Relaxed structures: Ge0.90625Sn0.09375/Ge0.875Sn0.125 on Ge(110)

Each layer is strained to the substrate's lattice, and an alloy is one quasirandom cell.

A superlattice of the two layers (Ge114Sn14), relaxed in r2SCAN:
128
Lattice="7.9903 0 0 0 11.3 0 0 0 32.8485" pbc="T T T"
Ge 0.017 0.005 1.035
Ge 3.977 5.617 0.985
Ge 2.025 9.888 1.039
Ge 3.988 0.055 1.091
Ge 2.02 4.165 1.066
Ge 5.973 4.212 1.052
Ge 0.019 5.53 1.151
Ge 5.979 9.976 1.163
Ge 0.029 1.454 3.013
Ge 5.994 2.795 3.041
Ge 3.969 7.018 2.998
Ge 5.993 8.377 2.999
Ge 1.998 8.487 3.049
Ge 3.973 1.451 3.102
Ge 2.001 2.856 3.106
Ge 0.026 7.017 3.093
Ge 4.015 5.552 4.968
Ge 1.975 9.991 4.984
Ge 0.056 0.142 5.06
Ge 3.936 0.087 5.117
Ge 1.977 4.223 5.13
Ge 6.013 4.165 5.067
Ge 7.965 5.639 5.137
Sn 6.015 9.868 5.116
Sn 4.062 6.944 7.144
Sn 1.918 8.576 7.136
Ge 0.015 1.427 7.165
Ge 3.978 1.419 7.182
Ge 5.988 2.827 7.156
Ge 2 2.851 7.185
Ge 7.934 6.956 7.204
Ge 6.085 8.476 7.28
Ge 4.011 0.029 9.229
Ge 7.98 0.05 9.235
Ge 1.981 4.194 9.228
Ge 6.003 4.183 9.232
Ge 0.002 5.606 9.234
Ge 6.01 9.897 9.241
Ge 3.987 5.541 9.299
Ge 1.988 9.97 9.3
Ge 3.999 1.445 11.24
Ge 7.985 1.443 11.239
Ge 1.982 2.822 11.234
Ge 6.006 2.815 11.248
Ge 0.01 7.031 11.234
Ge 3.98 7.028 11.234
Ge 5.992 8.407 11.176
Ge 1.992 8.486 11.242
Ge 4.004 5.566 13.203
Ge 1.981 9.985 13.179
Ge 0.061 0.13 13.277
Ge 3.929 0.104 13.28
Ge 1.981 4.207 13.26
Ge 6.003 4.182 13.266
Ge 7.973 5.63 13.267
Sn 6.004 9.879 13.307
Ge 3.965 1.43 15.349
Ge 5.988 2.818 15.338
Ge 2 2.884 15.343
Ge 7.947 6.943 15.338
Sn 1.914 8.589 15.339
Ge 0.027 1.439 15.367
Sn 4.042 6.934 15.395
Ge 6.085 8.442 15.446
Ge 4.026 0.007 17.373
Ge 7.961 0.059 17.433
Ge 1.977 4.215 17.399
Ge 6.01 4.167 17.412
Ge 7.966 5.618 17.381
Ge 6.017 9.89 17.383
Ge 1.979 9.982 17.503
Ge 4.014 5.534 17.555
Ge 1.995 2.716 19.303
Ge 4.035 1.419 19.373
Ge 7.947 7.065 19.365
Ge 1.996 8.409 19.376
Ge 5.989 8.539 19.411
Ge 7.949 1.422 19.463
Ge 5.99 2.853 19.462
Ge 4.033 7.061 19.472
Ge 7.921 5.637 21.346
Sn 2.018 4.156 21.442
Ge 5.97 10.004 21.381
Ge 7.933 0.099 21.517
Ge 4.048 0.151 21.46
Ge 5.964 4.233 21.505
Ge 4.049 5.731 21.537
Sn 2.018 9.872 21.519
Ge 4.024 1.412 23.591
Ge 7.959 1.405 23.609
Ge 1.993 2.771 23.649
Ge 5.994 2.866 23.588
Sn 0.054 6.956 23.563
Ge 3.962 6.984 23.635
Sn 5.923 8.61 23.554
Ge 2.09 8.479 23.691
Ge 0 0.019 25.657
Ge 4.003 0.036 25.658
Ge 2.011 4.186 25.658
Ge 5.977 4.195 25.653
Ge 7.982 5.545 25.72
Ge 4.003 5.613 25.66
Ge 2.015 9.9 25.663
Ge 5.987 9.969 25.724
Ge 2.01 2.758 27.607
Ge 7.961 7.051 27.649
Ge 1.999 8.415 27.611
Ge 4.005 1.427 27.661
Ge 7.978 1.434 27.664
Ge 5.974 2.839 27.681
Ge 4.021 7.052 27.661
Ge 5.989 8.511 27.663
Ge 7.91 5.651 29.648
Ge 5.978 9.994 29.623
Ge 4.055 0.137 29.724
Ge 7.926 0.114 29.729
Ge 5.97 4.217 29.735
Ge 4.059 5.721 29.73
Sn 2.007 4.175 29.751
Sn 2.009 9.882 29.753
Ge 7.946 1.393 31.838
Ge 5.996 2.876 31.834
Ge 3.976 6.991 31.819
Sn 5.918 8.647 31.821
Ge 4.038 1.402 31.854
Ge 1.993 2.735 31.924
Sn 0.035 6.972 31.863
Ge 2.092 8.469 31.915
